Relaxed crystal structures

C5H8ON2F4 (C2/c), relaxed in HSE06+D3:
{"group": "C2/c", "cell": {"a": 10.592, "b": 10.646, "c": 6.922, "beta": 106.5}, "sites": [["C", "4e", 0, 0.1882, 0.25], ["C", "8f", 0.0156, 0.2662, 0.0744], ["C", "8f", 0.0999, 0.0806, 0.3187], ["H", "8f", 0.0387, 0.2067, 0.9606], ["H", "8f", 0.074, 0.3191, 0.4945], ["H", "8f", 0.1454, 0.0752, 0.4808], ["H", "8f", 0.1755, 0.0751, 0.2402], ["O", "4e", 0, 0.9869, 0.25], ["N", "8f", 0.116, 0.3629, 0.1434], ["F", "8f", 0.1229, 0.4229, 0.9691], ["F", "8f", 0.2359, 0.2983, 0.2004]]}

(NO)(BF4) (P212121), relaxed in HSE06+D3:
{"group": "P2_12_12_1", "cell": {"a": 8.745, "b": 5.63, "c": 6.934}, "sites": [["N", "4a", 0.1899, 0.133, 0.369], ["O", "4a", 0.1813, 0.3124, 0.4128], ["B", "4a", 0.0474, 0.283, 0.9372], ["F", "4a", 0.1481, 0.2968, 0.7841], ["F", "4a", 0.8965, 0.2807, 0.8738], ["F", "4a", 0.0774, 0.0748, 0.044], ["F", "4a", 0.0671, 0.4799, 0.06]]}

(NO)(BF4) (P212121), relaxed in r2SCAN+D3:
{"group": "P2_12_12_1", "cell": {"a": 8.73, "b": 5.346, "c": 6.878}, "sites": [["N", "4a", 0.2003, 0.1195, 0.3594], ["O", "4a", 0.1896, 0.3071, 0.4118], ["B", "4a", 0.0394, 0.2904, 0.9454], ["F", "4a", 0.1245, 0.3157, 0.7774], ["F", "4a", 0.8815, 0.2965, 0.9047], ["F", "4a", 0.0754, 0.0609, 0.037], ["F", "4a", 0.0713, 0.4868, 0.0754]]}

(NO)(PF6) (Cm), relaxed in HSE06+D3:
{"group": "Cm", "cell": {"a": 6.972, "b": 6.941, "c": 4.929, "beta": 110.56}, "sites": [["P", "2a", 0, 0, 0], ["F", "2a", 0.2161, 0, 0.9537], ["F", "2a", 0.7802, 0, 0.0427], ["F", "4b", 0.0814, 0.1634, 0.2441], ["F", "4b", 0.9152, 0.1633, 0.7527], ["N", "2a", 0.4701, 0, 0.6251], ["O", "2a", 0.5229, 0, 0.4485]]}

LiBe5NOF12 (P1), relaxed in HSE06+D3:
{"group": "P1", "cell": {"a": 7.11, "b": 6.759, "c": 6.526, "alpha": 110.26, "beta": 115.82, "gamma": 103.04}, "sites": [["Li", "1a", 0.8621, 0.3038, 0.6713], ["Be", "1a", 0.5143, 0.8147, 0.2761], ["Be", "1a", 0.6131, 0.2208, 0.895], ["Be", "1a", 0.3282, 0.4381, 0.7394], ["Be", "1a", 0.8168, 0.6003, 0.4292], ["Be", "1a", 0.25, 0.7242, 0.4872], ["F", "1a", 0.4934, 0.3255, 0.7234], ["F", "1a", 0.5895, 1.0684, 0.3656], ["F", "1a", -0.0813, 0.5742, 0.6657], ["F", "1a", 0.6349, 0.3586, 0.1608], ["F", "1a", 0.6967, 0.7629, 0.465], ["F", "1a", 0.2497, 0.5007, 0.5132], ["F", "1a", 0.1313, 0.2667, 0.7194], ["F", "1a", 0.289, 0.71, 0.2692], ["F", "1a", 0.8431, 0.2496, -0.0713], ["F", "1a", 0.4653, 0.6739, 0], ["F", "1a", 0.011, 0.722, 0.4013], ["F", "1a", 0.4401, -0.0448, 0.7541], ["N", "1a", 0.2029, 0.2265, 0.0747], ["O", "1a", 0.161, 0.0492, 0.0284]]}

MgAl3NOF12 (Cm), relaxed in HSE06+D3:
{"group": "Cm", "cell": {"a": 11.884, "b": 6.911, "c": 6.972, "beta": 124.53}, "sites": [["Mg", "2a", 0, 0, 0], ["Al", "2a", 0.0015, 0, 0.4998], ["Al", "4b", 0.2516, 0.2502, 0.501], ["N", "2a", 0.5477, 0, 0.9709], ["O", "2a", 0.6017, 0, 0.891], ["F", "2a", 0.0664, 0, 0.7987], ["F", "2a", 0.3081, 0, 0.5416], ["F", "2a", 0.6955, 0, 0.4566], ["F", "2a", 0.9345, 0, 0.2], ["F", "4b", 0.1241, 0.1869, 0.5529], ["F", "4b", 0.1324, 0.2094, 0.1958], ["F", "4b", 0.3733, 0.2903, 0.8023], ["F", "4b", 0.3788, 0.3133, 0.4467]]}

NF3 (Pnma), relaxed in HSE06+D3:
{"group": "Pnma", "cell": {"a": 6.863, "b": 7.87, "c": 4.889}, "sites": [["N", "4c", 0.0722, 0.25, 0.9922], ["F", "4c", 0.1092, 0.25, 0.2655], ["F", "8d", 0.1801, 0.1157, 0.9045]]}

NOF3 (Pnma), relaxed in HSE06+D3:
{"group": "Pnma", "cell": {"a": 7.893, "b": 7.602, "c": 5.324}, "sites": [["N", "4c", 0.1407, 0.25, 1.0453], ["O", "4c", 1.0208, 0.25, 0.922], ["F", "4c", 0.117, 0.25, 0.3085], ["F", "8d", 0.2531, 0.107, 1.0176]]}

LiBe5NOF12 (Cm), relaxed in HSE06+D3:
{"group": "Cm", "cell": {"a": 11.904, "b": 13.538, "c": 8.476, "beta": 104.86}, "sites": [["Li", "4b", 0.1192, 0.231, 0.1145], ["Be", "4b", 0.2205, 0.1071, 0.8991], ["Be", "4b", 1.031, 0.1057, 0.3546], ["Be", "4b", 0.7954, 0.1071, 0.1089], ["Be", "4b", 0.8649, 0.232, 0.873], ["Be", "4b", -0.0281, 0.1064, 0.6722], ["F", "4b", 0.9774, 0.2569, 0.9895], ["F", "4b", 0.0896, 0.1096, 0.7949], ["F", "4b", 0.9263, 0.1024, 0.2042], ["F", "4b", -0.0167, 0.1408, 0.5011], ["F", "4b", 0.2892, 0.1755, 0.8071], ["F", "4b", 0.2274, 0.333, 0.2064], ["F", "2a", 0.2651, 0, 0.893], ["F", "2a", 0.749, 0, 0.0804], ["F", "4b", 0.1195, 0.1788, 0.3256], ["F", "4b", 0.8849, 0.1803, 0.7134], ["F", "2a", 0.0824, 0, 0.3936], ["F", "2a", 0.9221, 0, 0.6576], ["F", "4b", 0.2253, 0.1442, 0.0666], ["F", "4b", 0.7894, 0.1574, 0.9428], ["N", "4b", 0.2894, 0.2422, 0.423], ["O", "4b", 0.3473, 0.1882, 0.3969]]}

LiBe5NOF12 (C2), relaxed in r2SCAN+D3:
{"group": "C2", "cell": {"a": 11.88, "b": 13.989, "c": 8.773, "beta": 93.48}, "sites": [["Li", "4c", 0.2478, 0.1011, 0.8768], ["Be", "4c", 0.2385, 0.8743, 0.8568], ["Be", "4c", 0.0964, 0.2233, 0.1017], ["Be", "4c", 0.1048, 0.7881, 0.1042], ["Be", "4c", 0.9659, 0.114, 0.3393], ["Be", "4c", 0.978, 0.8958, 0.333], ["F", "2a", 0, 0.2715, 0], ["F", "2a", 0, 0.762, 0], ["F", "4c", 0.1624, 0.1278, 0.6874], ["F", "4c", 0.1383, 0.8601, 0.7277], ["F", "2b", 0, 0.1545, 0.5], ["F", "2b", 0, 0.8567, 0.5], ["F", "4c", 0.349, 0.198, 0.8137], ["F", "4c", 0.3324, 0.8039, 0.8126], ["F", "4c", 0.2739, 0.9759, 0.8655], ["F", "4c", 0.0365, 0.1665, 0.2281], ["F", "4c", 0.0722, 0.8566, 0.2361], ["F", "4c", -0.0109, 0.005, 0.3348], ["F", "4c", 0.1689, 0.1576, 0.0169], ["F", "4c", 0.1922, 0.8391, 0.0117], ["N", "4c", 0.2473, 0.2462, 0.6223], ["O", "4c", 0.2897, 0.2255, 0.5214]]}

LiBe2NOF6 (P3121), relaxed in r2SCAN+D3:
{"group": "P3_121", "cell": {"a": 8.067, "c": 7.051}, "sites": [["Li", "3a", 0.2833, 0, "1/3"], ["Be", "6c", 0.2118, 0.659, 0.4987], ["N", "3b", 0.3459, 0, "5/6"], ["O", "3b", 0.2124, 0, "5/6"], ["F", "6c", 0.0905, 0.4452, 0.456], ["F", "6c", 0.1164, 0.7746, 0.4535], ["F", "6c", 0.2651, 0.6721, 0.7165]]}

LiBe3NOF8 (R3), relaxed in r2SCAN+D3:
{"group": "R3", "cell": {"a": 12.555, "c": 13.929}, "sites": [["Li", "9b", 0.2458, 0.0125, 0.1047], ["Be", "9b", 0.242, 0.2607, 0.1406], ["Be", "9b", 0.775, 1.011, 0.9374], ["Be", "9b", 0.7657, 0.779, 0.9071], ["F", "9b", 0.2731, -0.0659, 0.9833], ["F", "9b", 0.6993, -0.0326, 0.0313], ["F", "9b", 0.4016, 0.0528, 0.1438], ["F", "9b", 0.6956, 1.0283, 0.8609], ["F", "9b", 0.1416, 0.8679, 0.1736], ["F", "9b", 0.8924, 0.1348, 0.9587], ["F", "9b", 0.2241, 0.135, 0.156], ["F", "9b", 0.8162, 0.9204, 0.9028], ["N", "9b", 0.192, 0.881, 0.3289], ["O", "9b", 0.1178, 0.8854, 0.3645]]}

LiBe3NOF8 (R3), relaxed in HSE06+D3:
{"group": "R3", "cell": {"a": 12.717, "c": 14.04}, "sites": [["Li", "9b", 0.2432, 0.0082, 0.1047], ["Be", "9b", 0.239, 0.2555, 0.1344], ["Be", "9b", 0.7736, 0.006, 0.9313], ["Be", "9b", 0.7681, 0.7776, 0.9038], ["F", "9b", 0.2752, 0.9431, 0.9812], ["F", "9b", 0.7017, 0.9671, 0.0262], ["F", "9b", 0.3987, 0.0517, 0.1414], ["F", "9b", 0.6929, 0.0181, 0.8547], ["F", "9b", 0.138, 0.8653, 0.1702], ["F", "9b", 0.8879, 0.13, 0.9477], ["F", "9b", 0.2175, 0.1296, 0.1467], ["F", "9b", 0.8151, 0.9166, 0.8994], ["N", "9b", 0.1972, 0.8802, 0.3266], ["O", "9b", 0.1252, 0.8849, 0.3616]]}

NF3 (P63mc), relaxed in HSE06+D3:
{"group": "P6_3mc", "cell": {"a": 5.326, "c": 5.485}, "sites": [["N", "2b", "1/3", "2/3", 0], ["F", "6c", 0.2011, 0.7989, 0.1095]]}

NF3 (P213), relaxed in HSE06+D3:
{"group": "P2_13", "cell": {"a": 6.463}, "sites": [["N", "4a", 0.2395, 0.2395, 0.2395], ["F", "12b", 0.4363, 0.2709, 0.1719]]}
